Relaxed structures from a DFT study of O on Sb's site in free-standing monolayer antimonene (buckled honeycomb)

They can include metastable forms and reference structures, such as a clean host or a free molecule. Learned potentials proposed many of the starting structures, and made any amorphous part.

A slab (OSb71, charge +2, net moment 1 μB), relaxed in r2SCAN+rVV10:
72
Lattice="24.4254 0 0 -12.2127 21.153 0 0 0 18" pbc="T T F"
Sb 0.261 0.142 8.131
Sb 3.809 0.144 8.126
Sb 2.035 3.216 8.114
Sb 6.126 3.534 8.13
Sb 10.164 3.533 8.147
Sb 14.248 3.533 8.147
Sb 22.368 3.538 8.134
Sb -4.07 7.046 8.145
Sb 8.139 7.041 8.144
Sb 12.172 -0.001 8.198
Sb 16.332 0 8.202
Sb 18.332 3.537 8.153
Sb 0.075 6.978 8.167
Sb 3.995 6.968 8.171
Sb 12.207 7.049 8.17
Sb 16.287 7.052 8.17
Sb -6.106 10.577 8.153
Sb -2.007 10.56 8.183
Sb 2.042 10.574 8.2
Sb 6.086 10.555 8.191
Sb 10.182 10.575 8.157
Sb 14.25 10.578 8.181
Sb -4.077 14.142 8.194
Sb 0.002 14.117 8.211
Sb 4.089 14.118 8.218
Sb 8.161 14.145 8.207
Sb 12.228 14.1 8.177
Sb 16.276 14.1 8.171
Sb -2.05 17.65 8.221
Sb 14.25 17.589 8.16
Sb -6.135 17.729 8.195
Sb 2.046 17.653 8.223
Sb 6.141 17.653 8.235
Sb 10.217 17.738 8.211
Sb -4.198 21.129 8.193
Sb 8.274 21.13 8.205
O 2.034 1.165 8.893
Sb 5.924 1.206 9.781
Sb 10.086 1.186 9.796
Sb 14.245 1.182 9.803
Sb 18.405 1.19 9.803
Sb 22.573 1.211 9.788
Sb 0.058 4.549 9.757
Sb 4.009 4.538 9.761
Sb 8.133 4.694 9.796
Sb 12.201 4.672 9.796
Sb 16.282 4.676 9.798
Sb 20.355 4.701 9.798
Sb 6.073 8.144 9.783
Sb -2.009 8.154 9.778
Sb 2.033 8.206 9.833
Sb 10.153 8.213 9.797
Sb 14.241 8.206 9.811
Sb 18.331 8.218 9.795
Sb -4.076 11.739 9.793
Sb 0.001 11.742 9.834
Sb 4.071 11.742 9.842
Sb 8.146 11.737 9.804
Sb 12.198 11.737 9.813
Sb 16.294 11.738 9.808
Sb -6.15 15.322 9.801
Sb -2.044 15.279 9.848
Sb 10.228 15.327 9.814
Sb 14.251 15.257 9.826
Sb -8.244 18.923 9.781
Sb 12.327 18.929 9.795
Sb 2.038 15.278 9.85
Sb 6.12 15.281 9.862
Sb -4.095 18.81 9.866
Sb -0.009 18.807 9.858
Sb 4.084 18.81 9.865
Sb 8.173 18.816 9.886

A slab (OSb71, charge +1), relaxed in r2SCAN+rVV10:
72
Lattice="24.4254 0 0 -12.2127 21.153 0 0 0 18" pbc="T T F"
Sb 3.816 0.15 8.114
Sb 0.267 0.15 8.101
Sb 2.04 3.224 8.107
Sb 6.131 3.535 8.123
Sb 10.17 3.523 8.131
Sb 14.25 3.518 8.12
Sb 18.331 3.526 8.12
Sb 22.373 3.539 8.11
Sb -4.062 7.045 8.125
Sb 8.14 7.041 8.121
Sb 12.209 7.045 8.115
Sb 16.295 7.047 8.117
Sb -6.095 10.581 8.125
Sb 10.176 10.579 8.108
Sb 14.254 10.585 8.115
Sb -8.139 14.112 8.132
Sb 12.224 14.111 8.116
Sb 14.255 17.604 8.118
Sb 0.086 6.972 8.184
Sb 3.99 6.97 8.182
Sb -1.996 10.557 8.212
Sb 2.036 10.564 8.249
Sb 6.071 10.554 8.194
Sb -4.067 14.146 8.221
Sb 8.145 14.144 8.188
Sb 6.118 17.635 8.237
Sb -6.129 17.74 8.202
Sb 10.21 17.74 8.17
Sb -4.179 21.119 8.201
Sb -0.035 21.131 8.215
Sb 4.108 21.132 8.201
Sb 8.255 21.123 8.172
Sb 0 14.103 8.277
Sb 4.071 14.102 8.261
Sb -2.045 17.634 8.269
Sb 2.035 17.628 8.272
O 2.039 1.174 8.873
Sb 22.563 1.208 9.742
Sb 0.058 4.534 9.749
Sb 12.217 4.697 9.745
Sb 16.288 4.695 9.741
Sb 10.176 8.231 9.737
Sb 14.251 8.226 9.731
Sb 18.327 8.228 9.745
Sb 12.209 11.755 9.735
Sb 16.29 11.753 9.747
Sb 12.327 18.933 9.745
Sb 5.937 1.211 9.763
Sb 10.102 1.201 9.786
Sb 14.254 1.199 9.784
Sb 18.404 1.199 9.766
Sb 4.017 4.537 9.753
Sb 8.152 4.707 9.765
Sb 20.351 4.703 9.757
Sb -2.013 8.143 9.776
Sb 6.091 8.147 9.768
Sb -4.088 11.738 9.792
Sb 8.165 11.741 9.767
Sb -6.166 15.333 9.789
Sb 10.24 15.334 9.759
Sb 14.248 15.269 9.762
Sb 8.175 18.82 9.844
Sb -8.257 18.935 9.762
Sb 2.04 8.191 9.858
Sb -0.001 11.731 9.88
Sb 4.083 11.733 9.868
Sb -2.05 15.28 9.891
Sb 2.042 15.277 9.899
Sb 6.131 15.281 9.861
Sb -4.098 18.821 9.88
Sb -0.007 18.818 9.887
Sb 4.091 18.817 9.869

A slab (OSb71, charge +1), relaxed in r2SCAN+rVV10:
72
Lattice="24.4254 0 0 -12.2127 21.153 0 0 0 18" pbc="T T F"
Sb -4.063 14.192 7.94
Sb 20.337 7.065 8.023
Sb -2.034 10.624 8.035
Sb 18.296 10.595 7.967
Sb 16.235 14.141 8.027
Sb 18.299 3.548 8.095
Sb 22.342 3.545 8.061
Sb 0.004 7.075 8.072
Sb 12.2 7.063 8.145
Sb 16.254 7.067 8.082
Sb 10.117 10.531 8.135
Sb 14.214 10.61 8.086
Sb 0.055 14.087 8.105
Sb 12.163 14.102 8.144
Sb -1.998 17.637 8.138
Sb -7.705 20.641 8.096
Sb 8.166 21.133 8.132
Sb 8.336 0.01 8.248
Sb 12.265 0.004 8.203
Sb 16.323 0 8.154
Sb 0.221 0.245 8.194
Sb 1.899 3.233 8.166
Sb 6.063 3.373 8.168
Sb 10.214 3.523 8.214
Sb 14.241 3.534 8.175
Sb 3.987 6.832 8.242
Sb 8.085 6.958 8.163
Sb 2.075 10.518 8.165
Sb 6.067 10.506 8.226
Sb 4.108 14.077 8.221
Sb 8.155 14.141 8.247
Sb 2.085 17.62 8.177
Sb 6.168 17.614 8.231
Sb -6.118 17.954 8.171
Sb -10.147 17.619 8.295
Sb 10.297 17.791 8.3
O 1.508 1.495 9.117
Sb 18.317 8.272 9.645
Sb -4.136 11.829 9.589
Sb 16.311 11.77 9.648
Sb -6.12 15.306 9.581
Sb 18.358 1.215 9.746
Sb 22.405 1.216 9.719
Sb -0.055 4.714 9.685
Sb 16.294 4.74 9.746
Sb 20.33 4.746 9.696
Sb -2.081 8.26 9.657
Sb 14.25 8.271 9.729
Sb -0.013 11.725 9.718
Sb 12.162 11.725 9.738
Sb -2.047 15.233 9.679
Sb 6.15 1.019 9.812
Sb 14.31 1.182 9.807
Sb 3.967 4.404 9.834
Sb 8.085 4.603 9.794
Sb 12.234 4.747 9.814
Sb 6.05 8.094 9.812
Sb 1.987 8.165 9.8
Sb 10.124 8.179 9.766
Sb 4.05 11.718 9.844
Sb 8.139 11.72 9.811
Sb 14.227 15.187 9.786
Sb 2.036 15.264 9.797
Sb 10.233 15.345 9.839
Sb -3.978 18.815 9.846
Sb 0.03 18.786 9.796
Sb 4.105 18.823 9.808
Sb 10.311 1.22 9.897
Sb 6.109 15.277 9.878
Sb 8.16 18.866 9.865
Sb 12.366 19.032 9.908
Sb -8.208 18.71 10.06

A slab (OSb71, charge +1), relaxed in r2SCAN+rVV10:
72
Lattice="24.4254 0 0 -12.2127 21.153 0 0 0 18" pbc="T T F"
Sb 18.301 3.531 8.006
Sb 22.365 3.538 8.013
Sb 16.251 7.069 8.042
Sb 20.339 7.063 8.003
Sb 14.225 3.526 8.062
Sb 0.03 7.072 8.084
Sb 12.176 7.06 8.128
Sb -6.12 10.596 8.058
Sb -2.019 10.601 8.091
Sb 14.22 10.603 8.128
Sb -4.054 14.146 8.115
Sb -7.644 20.852 8.141
Sb -0.026 21.116 8.121
Sb 4.06 21.126 8.095
Sb 8.14 21.114 8.09
Sb 0.242 0.24 8.249
Sb 1.945 3.195 8.243
Sb 10.167 3.521 8.17
Sb 8.097 7.019 8.209
Sb 2.086 10.531 8.241
Sb 10.147 10.591 8.188
Sb -8.147 14.114 8.17
Sb 0.045 14.085 8.198
Sb 12.214 14.152 8.214
Sb -2.016 17.616 8.221
Sb 2.072 17.597 8.2
Sb 6.171 17.605 8.246
Sb 6.095 3.441 8.286
Sb 3.993 6.84 8.326
Sb 6.075 10.523 8.306
Sb 4.113 14.077 8.291
Sb 8.171 14.153 8.309
Sb -10.114 17.673 8.299
Sb -6.07 17.703 8.274
Sb 10.319 17.797 8.334
Sb -4.101 21.086 8.272
O 1.461 1.508 9.236
Sb 20.325 4.718 9.634
Sb 14.235 1.191 9.707
Sb 18.31 1.214 9.674
Sb 22.361 1.22 9.68
Sb -0.054 4.704 9.675
Sb 12.237 4.708 9.746
Sb 16.283 4.71 9.655
Sb -2.075 8.216 9.67
Sb 14.241 8.23 9.718
Sb 18.311 8.223 9.652
Sb 16.29 11.727 9.744
Sb -4.094 11.758 9.702
Sb 10.221 1.186 9.801
Sb 8.149 4.677 9.846
Sb 10.157 8.223 9.793
Sb -0.016 11.713 9.794
Sb 12.202 11.765 9.795
Sb -6.095 15.238 9.796
Sb -2.029 15.241 9.805
Sb 0.034 18.813 9.808
Sb 4.096 18.835 9.798
Sb 3.962 4.429 9.939
Sb 6.062 8.111 9.889
Sb 1.972 8.169 9.86
Sb 4.058 11.729 9.927
Sb 8.158 11.739 9.881
Sb 2.041 15.273 9.863
Sb 6.118 15.297 9.93
Sb 14.269 15.274 9.854
Sb 10.251 15.368 9.895
Sb -4.018 18.774 9.925
Sb 8.158 18.884 9.866
Sb 12.389 19.029 9.949
Sb 6.108 1.143 9.982
Sb -8.122 18.812 9.997

A slab (OSb71, charge +1, net moment 2 μB), relaxed in r2SCAN+rVV10:
72
Lattice="24.4254 0 0 -12.2127 21.153 0 0 0 18" pbc="T T F"
Sb 0.219 0.127 8.12
Sb 3.855 0.12 8.129
Sb 2.032 3.269 8.112
Sb 8.015 0.001 8.24
Sb 12.171 0.013 8.214
Sb 16.326 0.014 8.212
Sb 20.484 0.003 8.234
Sb 6.115 3.529 8.189
Sb 10.159 3.535 8.213
Sb 14.248 3.539 8.204
Sb 18.337 3.536 8.209
Sb 22.381 3.531 8.186
Sb 0.054 6.968 8.204
Sb 4.017 6.969 8.202
Sb 8.139 7.038 8.205
Sb 20.358 7.039 8.204
Sb 12.212 7.054 8.239
Sb 16.286 7.054 8.238
Sb -2.024 10.553 8.199
Sb 2.035 10.56 8.197
Sb 6.095 10.554 8.199
Sb 10.184 10.576 8.211
Sb 14.249 10.577 8.248
Sb 18.313 10.576 8.211
Sb -4.092 14.135 8.213
Sb -0.011 14.116 8.196
Sb 4.081 14.116 8.194
Sb 8.164 14.136 8.21
Sb 12.228 14.108 8.231
Sb 16.27 14.109 8.233
Sb 14.25 17.608 8.211
Sb -6.154 17.722 8.239
Sb -2.073 17.661 8.227
Sb 2.035 17.656 8.204
Sb 6.142 17.66 8.222
Sb 10.226 17.722 8.231
O 2.032 1.161 8.795
Sb 5.915 1.189 9.823
Sb 10.109 1.172 9.838
Sb 14.251 1.169 9.826
Sb 18.393 1.173 9.833
Sb 22.583 1.19 9.819
Sb 0.079 4.551 9.791
Sb 3.99 4.551 9.789
Sb -2 8.17 9.816
Sb 2.037 8.203 9.841
Sb 6.073 8.171 9.815
Sb -4.062 11.746 9.823
Sb 0.004 11.745 9.822
Sb 4.068 11.746 9.821
Sb 8.136 11.747 9.822
Sb -6.129 15.318 9.843
Sb -2.04 15.281 9.839
Sb 2.037 15.279 9.821
Sb 6.114 15.282 9.835
Sb 10.204 15.32 9.838
Sb -0.008 18.805 9.846
Sb 4.082 18.805 9.843
Sb -8.233 18.942 9.82
Sb 12.304 18.945 9.811
Sb 8.125 4.689 9.853
Sb 12.207 4.672 9.853
Sb 16.292 4.672 9.851
Sb 20.372 4.689 9.851
Sb 10.157 8.216 9.851
Sb 14.25 8.208 9.879
Sb 18.342 8.216 9.851
Sb 12.201 11.745 9.864
Sb 16.299 11.745 9.865
Sb 14.248 15.276 9.878
Sb -4.099 18.814 9.888
Sb 8.172 18.814 9.88

A slab (OSb71, net moment 1 μB), relaxed in r2SCAN+rVV10:
72
Lattice="24.4254 0 0 -12.2127 21.153 0 0 0 18" pbc="T T F"
Sb 2.039 3.676 8.057
Sb 2.039 10.622 8.146
Sb -1.994 3.505 8.232
Sb 6.072 3.508 8.238
Sb -4.049 7.026 8.206
Sb 8.126 7.027 8.222
Sb 12.206 7.016 8.248
Sb 16.292 7.015 8.239
Sb 0.013 7.08 8.151
Sb 4.067 7.084 8.157
Sb 10.174 10.545 8.203
Sb 14.248 10.536 8.215
Sb 18.325 10.544 8.184
Sb -2.033 10.592 8.153
Sb 6.112 10.592 8.171
Sb -4.082 14.121 8.188
Sb 8.157 14.12 8.205
Sb 12.219 14.061 8.207
Sb 16.279 14.061 8.197
Sb -0.005 14.155 8.194
Sb 4.082 14.153 8.203
Sb -6.116 17.644 8.239
Sb 14.248 17.551 8.234
Sb 3.749 0.002 8.276
Sb 12.158 0.004 8.333
Sb 16.342 0.004 8.334
Sb 10.145 3.511 8.278
Sb 14.249 3.51 8.277
Sb 18.356 3.51 8.271
Sb 10.19 17.643 8.25
Sb -2.062 17.683 8.285
Sb 2.038 17.679 8.292
Sb 6.138 17.681 8.295
Sb -11.888 21.149 8.279
Sb 7.947 0.002 8.357
Sb 20.553 -0.001 8.36
O 2.037 0.513 9.22
Sb 0.063 4.725 9.776
Sb 4.012 4.727 9.779
Sb 10.158 8.208 9.843
Sb 18.345 8.208 9.826
Sb -2.018 8.253 9.789
Sb 2.036 8.269 9.766
Sb 6.092 8.252 9.805
Sb 12.207 11.713 9.828
Sb 16.298 11.713 9.817
Sb -4.068 11.752 9.786
Sb -0.003 11.775 9.774
Sb 4.074 11.774 9.784
Sb 8.143 11.754 9.806
Sb 14.253 15.203 9.845
Sb -6.129 15.263 9.819
Sb -2.056 15.281 9.832
Sb 2.036 15.284 9.844
Sb 6.129 15.282 9.846
Sb 10.206 15.264 9.833
Sb 5.83 1.209 9.918
Sb 10.064 1.183 9.921
Sb 14.25 1.182 9.919
Sb 18.436 1.186 9.92
Sb 22.67 1.209 9.918
Sb 8.094 4.695 9.872
Sb 12.199 4.68 9.889
Sb 16.304 4.681 9.883
Sb 20.407 4.697 9.861
Sb 14.252 8.198 9.853
Sb -8.181 18.781 9.854
Sb -4.128 18.783 9.933
Sb -0.016 18.801 9.935
Sb 4.089 18.802 9.939
Sb 8.201 18.785 9.943
Sb 12.258 18.779 9.863

A slab (OSb71, net moment 1 μB), relaxed in r2SCAN+rVV10:
72
Lattice="24.4254 0 0 -12.2127 21.153 0 0 0 18" pbc="T T F"
Sb -2.002 17.607 8.146
Sb -8.005 21.073 8.051
Sb 16.306 0.001 8.2
Sb 6.067 3.507 8.237
Sb 10.144 3.522 8.211
Sb 14.216 3.538 8.191
Sb 18.284 3.551 8.206
Sb 22.319 3.565 8.249
Sb 12.175 7.064 8.243
Sb 16.246 7.072 8.214
Sb 20.314 7.067 8.207
Sb -2.027 10.555 8.201
Sb 14.218 10.603 8.246
Sb 18.291 10.598 8.193
Sb -8.157 14.132 8.216
Sb -4.06 14.093 8.162
Sb 0.038 14.07 8.202
Sb -6.081 17.62 8.155
Sb 2.081 17.608 8.202
Sb -10.182 17.669 8.242
Sb -4.052 21.133 8.152
Sb 0.013 21.146 8.16
Sb 20.373 0.001 8.255
Sb 0.156 0.282 8.294
Sb 1.868 3.245 8.292
Sb 0.007 7.032 8.254
Sb 8.109 7.032 8.279
Sb 2.066 10.526 8.299
Sb 6.079 10.527 8.345
Sb 10.161 10.586 8.285
Sb 4.114 14.076 8.301
Sb 8.171 14.149 8.347
Sb 12.213 14.139 8.283
Sb 6.165 17.624 8.299
Sb 3.97 6.883 8.367
Sb 10.271 17.798 8.37
O 1.464 1.503 9.233
Sb 6.095 1.112 9.776
Sb 10.191 1.149 9.794
Sb 14.246 1.175 9.794
Sb 18.316 1.206 9.832
Sb 12.183 4.69 9.832
Sb 16.24 4.712 9.822
Sb -2.064 8.211 9.832
Sb 18.287 8.256 9.823
Sb -0.011 11.733 9.845
Sb -4.072 11.752 9.797
Sb 16.277 11.781 9.835
Sb -6.077 15.277 9.798
Sb -2.021 15.265 9.78
Sb 2.037 15.275 9.85
Sb -8.093 18.844 9.779
Sb -4.039 18.784 9.766
Sb 0.016 18.795 9.779
Sb 4.08 18.82 9.844
Sb 22.386 1.224 9.874
Sb 3.961 4.445 9.926
Sb -0.045 4.678 9.873
Sb 8.112 4.66 9.866
Sb 20.283 4.741 9.853
Sb 6.055 8.122 9.928
Sb 1.987 8.188 9.947
Sb 10.15 8.221 9.891
Sb 14.221 8.24 9.852
Sb 4.058 11.739 9.948
Sb 8.146 11.748 9.93
Sb 12.202 11.775 9.893
Sb 6.11 15.293 9.948
Sb 14.268 15.322 9.872
Sb 10.241 15.372 9.932
Sb 8.149 18.862 9.949
Sb 12.378 19.025 9.93

A slab (OSb71, net moment 1 μB), relaxed in r2SCAN+rVV10:
72
Lattice="24.4254 0 0 -12.2127 21.153 0 0 0 18" pbc="T T F"
Sb 0.221 0.128 8.126
Sb 3.858 0.126 8.129
Sb 2.037 3.273 8.126
Sb 12.182 0.002 8.225
Sb 16.322 0.002 8.224
Sb 6.123 3.532 8.206
Sb 10.169 3.533 8.229
Sb 14.251 3.533 8.223
Sb 18.334 3.533 8.23
Sb 22.379 3.533 8.207
Sb 0.062 6.961 8.234
Sb 4.015 6.96 8.233
Sb 8.146 7.036 8.226
Sb 20.357 7.037 8.228
Sb -2.016 10.546 8.221
Sb 2.039 10.545 8.229
Sb 6.094 10.545 8.219
Sb 10.187 10.573 8.217
Sb 14.252 10.576 8.25
Sb 18.316 10.573 8.22
Sb -4.086 14.131 8.222
Sb -0.004 14.098 8.217
Sb 4.081 14.098 8.215
Sb 8.164 14.132 8.219
Sb 12.229 14.109 8.224
Sb 16.275 14.109 8.226
Sb -2.059 17.643 8.233
Sb 2.039 17.636 8.218
Sb 6.137 17.644 8.23
Sb 14.252 17.613 8.203
Sb -6.151 17.723 8.236
Sb 10.229 17.724 8.233
Sb -4.174 21.147 8.237
Sb 8.252 21.148 8.236
Sb 12.216 7.05 8.251
Sb 16.287 7.05 8.252
O 2.038 1.176 8.798
Sb 5.934 1.185 9.809
Sb 10.119 1.177 9.834
Sb 14.252 1.174 9.828
Sb 18.384 1.177 9.833
Sb 22.569 1.185 9.808
Sb 0.083 4.543 9.807
Sb 3.994 4.542 9.805
Sb -2.003 8.172 9.83
Sb 6.08 8.172 9.828
Sb 0.005 11.743 9.838
Sb 4.073 11.743 9.837
Sb -4.067 11.752 9.824
Sb 8.144 11.752 9.821
Sb -6.135 15.329 9.83
Sb -2.038 15.282 9.84
Sb 2.039 15.277 9.829
Sb 6.117 15.282 9.838
Sb 10.213 15.33 9.827
Sb -0.004 18.805 9.842
Sb 4.083 18.805 9.841
Sb -8.235 18.95 9.807
Sb 12.313 18.951 9.805
Sb 8.137 4.697 9.859
Sb 12.213 4.687 9.856
Sb 16.29 4.687 9.857
Sb 20.366 4.697 9.861
Sb 2.039 8.198 9.868
Sb 10.167 8.231 9.852
Sb 14.251 8.227 9.874
Sb 18.336 8.231 9.855
Sb 12.205 11.762 9.851
Sb 16.297 11.762 9.853
Sb 14.251 15.287 9.856
Sb -4.092 18.816 9.872
Sb 8.17 18.816 9.869

A slab (OSb71, charge +1), relaxed in HSE06:
72
Lattice="24.4802 0 0 -12.2401 21.2005 0 0 0 18" pbc="T T F"
Sb 0.276 0.152 8.139
Sb -2.045 3.543 8.115
Sb 14.266 3.532 8.105
Sb 18.372 3.534 8.082
Sb -4.068 7.059 8.094
Sb 16.317 7.068 8.094
Sb -6.118 10.608 8.092
Sb 14.268 10.611 8.139
Sb 16.307 14.149 8.134
Sb 3.82 0.158 8.156
Sb 2.053 3.231 8.166
Sb 10.175 3.542 8.184
Sb 6.139 3.552 8.217
Sb 0.098 6.986 8.22
Sb 8.149 7.058 8.235
Sb 12.217 7.067 8.166
Sb -1.997 10.578 8.192
Sb 10.187 10.599 8.202
Sb 12.24 14.141 8.176
Sb -4.084 14.179 8.186
Sb 14.279 17.648 8.158
Sb -2.059 17.678 8.238
Sb 2.039 17.663 8.237
Sb 6.139 17.665 8.244
Sb -6.153 17.786 8.206
Sb 10.236 17.773 8.221
Sb -4.199 21.177 8.228
Sb -0.048 21.186 8.195
Sb 4.114 21.18 8.164
Sb 8.28 21.164 8.173
Sb 4.005 6.984 8.287
Sb 2.051 10.578 8.295
Sb 6.089 10.569 8.296
Sb 0.002 14.128 8.253
Sb 4.088 14.121 8.289
Sb 8.166 14.165 8.262
O 2.042 1.178 8.896
Sb 14.287 1.198 9.742
Sb 18.435 1.205 9.722
Sb 22.602 1.215 9.745
Sb 16.326 4.704 9.696
Sb 20.386 4.716 9.718
Sb 14.295 8.242 9.735
Sb 18.366 8.246 9.696
Sb -4.102 11.766 9.743
Sb 16.334 11.778 9.727
Sb 5.949 1.2 9.809
Sb 10.13 1.192 9.793
Sb 0.043 4.544 9.772
Sb 4.014 4.54 9.835
Sb 8.175 4.707 9.85
Sb 12.255 4.7 9.762
Sb -2.034 8.166 9.754
Sb 10.208 8.246 9.818
Sb 12.248 11.781 9.785
Sb -2.059 15.314 9.841
Sb 14.288 15.302 9.784
Sb -6.176 15.363 9.761
Sb 10.261 15.373 9.814
Sb -0.008 18.857 9.839
Sb 4.089 18.865 9.828
Sb -8.272 18.973 9.778
Sb 12.355 18.979 9.78
Sb 2.024 8.214 9.915
Sb 6.098 8.166 9.873
Sb -0.018 11.766 9.865
Sb 4.076 11.771 9.918
Sb 8.181 11.774 9.853
Sb 2.033 15.319 9.87
Sb 6.131 15.327 9.885
Sb -4.104 18.854 9.864
Sb 8.181 18.87 9.852

A slab (OSb71, charge +1), relaxed in HSE06:
72
Lattice="24.4802 0 0 -12.2401 21.2005 0 0 0 18" pbc="T T F"
Sb 18.332 10.637 7.904
Sb 18.324 3.553 8.019
Sb 22.366 3.564 8.015
Sb -0.012 7.092 8.043
Sb 16.278 7.086 7.985
Sb 20.372 7.092 7.957
Sb 14.235 10.648 8.01
Sb -2.045 10.663 8.032
Sb -4.075 14.245 7.97
Sb 16.252 14.193 7.977
Sb 0.157 0.264 8.085
Sb 1.85 3.28 8.06
Sb 6.063 3.327 8.139
Sb 14.252 3.528 8.111
Sb 8.084 6.957 8.119
Sb 12.21 7.076 8.064
Sb 10.122 10.549 8.088
Sb 12.166 14.131 8.091
Sb -7.656 20.597 8.148
Sb 4.12 21.192 8.122
Sb 8.185 21.181 8.082
Sb 10.219 3.509 8.185
Sb 3.988 6.853 8.194
Sb 2.065 10.543 8.167
Sb 6.067 10.527 8.208
Sb 0.042 14.118 8.15
Sb 4.1 14.105 8.233
Sb 8.156 14.167 8.224
Sb 6.176 17.645 8.212
Sb -1.989 17.671 8.223
Sb 2.089 17.653 8.207
Sb 10.313 17.816 8.246
Sb -6.053 18.016 8.233
Sb 0.062 21.192 8.228
Sb -10.141 17.665 8.27
Sb -3.842 21.186 8.306
O 1.514 1.492 8.913
Sb 18.335 8.296 9.549
Sb -0.079 4.718 9.635
Sb 16.314 4.759 9.645
Sb 20.342 4.769 9.616
Sb -2.107 8.271 9.607
Sb 14.275 8.291 9.623
Sb -4.173 11.846 9.562
Sb 16.338 11.806 9.568
Sb -6.179 15.336 9.571
Sb 18.406 1.227 9.676
Sb 22.444 1.232 9.662
Sb 3.939 4.398 9.739
Sb 8.082 4.598 9.74
Sb 12.255 4.767 9.735
Sb 10.143 8.183 9.693
Sb -0.02 11.736 9.726
Sb 12.184 11.746 9.665
Sb 14.231 15.216 9.724
Sb -2.057 15.251 9.727
Sb 6.203 1.005 9.825
Sb 14.369 1.201 9.769
Sb 6.055 8.1 9.765
Sb 1.985 8.165 9.76
Sb 4.056 11.732 9.831
Sb 8.155 11.737 9.77
Sb 2.043 15.294 9.816
Sb 10.248 15.376 9.788
Sb 0.062 18.834 9.837
Sb 4.133 18.872 9.788
Sb 8.19 18.911 9.807
Sb 12.388 19.102 9.81
Sb 10.37 1.245 9.909
Sb 6.122 15.31 9.856
Sb -3.94 18.866 9.936
Sb -8.226 18.69 10.096

A slab (OSb71, net moment 1 μB), relaxed in HSE06:
72
Lattice="24.4802 0 0 -12.2401 21.2005 0 0 0 18" pbc="T T F"
Sb 0.221 0.123 8.118
Sb 3.86 0.125 8.115
Sb 2.043 3.281 8.119
Sb -2.043 3.536 8.182
Sb 6.125 3.539 8.192
Sb 10.18 3.535 8.18
Sb 14.279 3.53 8.153
Sb 18.38 3.532 8.171
Sb 0.068 6.98 8.24
Sb -4.068 7.053 8.177
Sb 8.149 7.055 8.2
Sb 12.232 7.067 8.174
Sb 16.324 7.066 8.162
Sb -6.117 10.605 8.166
Sb -2.012 10.576 8.227
Sb 10.195 10.605 8.191
Sb 14.278 10.609 8.181
Sb 12.247 14.15 8.209
Sb -8.171 14.15 8.195
Sb -4.088 14.169 8.225
Sb 14.279 17.658 8.199
Sb -6.165 17.766 8.235
Sb -4.189 21.188 8.228
Sb -0.035 21.19 8.212
Sb 4.116 21.188 8.215
Sb 8.271 21.185 8.233
Sb 4.017 6.98 8.252
Sb 2.043 10.573 8.279
Sb 6.095 10.576 8.252
Sb 0 14.131 8.269
Sb 4.086 14.13 8.282
Sb 8.17 14.167 8.253
Sb -2.063 17.679 8.257
Sb 2.042 17.667 8.263
Sb 6.146 17.677 8.274
Sb 10.245 17.763 8.252
O 2.041 1.175 8.751
Sb 5.944 1.188 9.783
Sb 10.14 1.189 9.793
Sb 14.28 1.191 9.781
Sb 18.422 1.192 9.793
Sb 22.618 1.192 9.783
Sb 0.077 4.549 9.786
Sb 4.002 4.547 9.796
Sb 8.159 4.706 9.814
Sb 12.242 4.702 9.77
Sb 16.322 4.704 9.762
Sb 20.402 4.709 9.798
Sb -2.021 8.184 9.802
Sb 6.099 8.183 9.825
Sb 10.197 8.243 9.792
Sb 14.283 8.241 9.773
Sb 18.366 8.245 9.769
Sb -4.09 11.772 9.795
Sb 8.171 11.771 9.824
Sb 12.239 11.78 9.798
Sb 16.328 11.78 9.783
Sb 14.283 15.315 9.826
Sb -6.159 15.36 9.807
Sb 10.243 15.361 9.829
Sb -8.257 18.994 9.789
Sb 12.342 18.996 9.797
Sb 2.037 8.207 9.885
Sb -0.007 11.763 9.867
Sb 4.082 11.763 9.882
Sb -2.055 15.317 9.859
Sb 2.038 15.314 9.879
Sb 6.134 15.318 9.88
Sb -4.109 18.864 9.866
Sb -0.011 18.859 9.852
Sb 4.089 18.86 9.859
Sb 8.191 18.867 9.881

A slab (OSb71, charge -1), relaxed in r2SCAN+rVV10:
72
Lattice="24.4254 0 0 -12.2127 21.153 0 0 0 18" pbc="T T F"
Sb 3.991 0.057 7.923
Sb -4.087 14.101 8.026
Sb -2.031 17.634 7.997
Sb -6.166 17.659 8.029
Sb 8.095 0.045 8.066
Sb 12.208 0.021 8.098
Sb 20.331 7.046 8.132
Sb -2.016 10.543 8.086
Sb 18.283 10.579 8.141
Sb 0.044 14.072 8.076
Sb 2.085 17.614 8.111
Sb 16.315 0.001 8.159
Sb -2.02 3.51 8.221
Sb 14.223 3.546 8.214
Sb 18.301 3.536 8.17
Sb 0.043 7.01 8.224
Sb 16.237 7.067 8.236
Sb 16.247 14.118 8.196
Sb 10.15 3.544 8.268
Sb 6.068 3.562 8.323
Sb 2.095 10.509 8.273
Sb 14.207 10.59 8.333
Sb 4.136 14.067 8.282
Sb 6.188 17.615 8.311
Sb 14.191 17.652 8.29
Sb 8.187 21.135 8.264
Sb 8.124 7.028 8.435
Sb 12.176 7.066 8.368
Sb 6.108 10.514 8.432
Sb 10.174 10.572 8.436
Sb 8.191 14.131 8.434
Sb 12.214 14.129 8.402
Sb 0.314 0.236 8.478
Sb 1.996 3.126 8.472
Sb 3.99 6.867 8.472
Sb 10.287 17.793 8.479
O 1.199 1.657 9.608
Sb -2.036 15.283 9.617
Sb -4.085 18.801 9.606
Sb 5.968 1.073 9.683
Sb -2.052 8.216 9.74
Sb -0.023 11.749 9.735
Sb -4.052 11.771 9.675
Sb -6.064 15.317 9.684
Sb -0.014 18.785 9.657
Sb -8.124 18.968 9.656
Sb 10.157 1.112 9.753
Sb 14.24 1.147 9.758
Sb 18.323 1.197 9.798
Sb 16.281 4.693 9.819
Sb 20.343 4.715 9.775
Sb 18.331 8.244 9.777
Sb 16.324 11.783 9.832
Sb 2.013 15.28 9.754
Sb 4.06 18.813 9.79
Sb 22.417 1.201 9.886
Sb -0.006 4.667 9.866
Sb 12.207 4.657 9.901
Sb 14.26 8.228 9.935
Sb 14.317 15.315 9.923
Sb 8.137 4.626 9.976
Sb 6.047 8.135 10.044
Sb 1.96 8.204 9.959
Sb 10.168 8.211 10.043
Sb 4.04 11.751 9.953
Sb 8.139 11.752 10.042
Sb 12.228 11.772 10.017
Sb 6.09 15.293 9.968
Sb 10.232 15.368 10.036
Sb 8.129 18.872 9.993
Sb 4.014 4.47 10.077
Sb 12.39 18.96 10.07
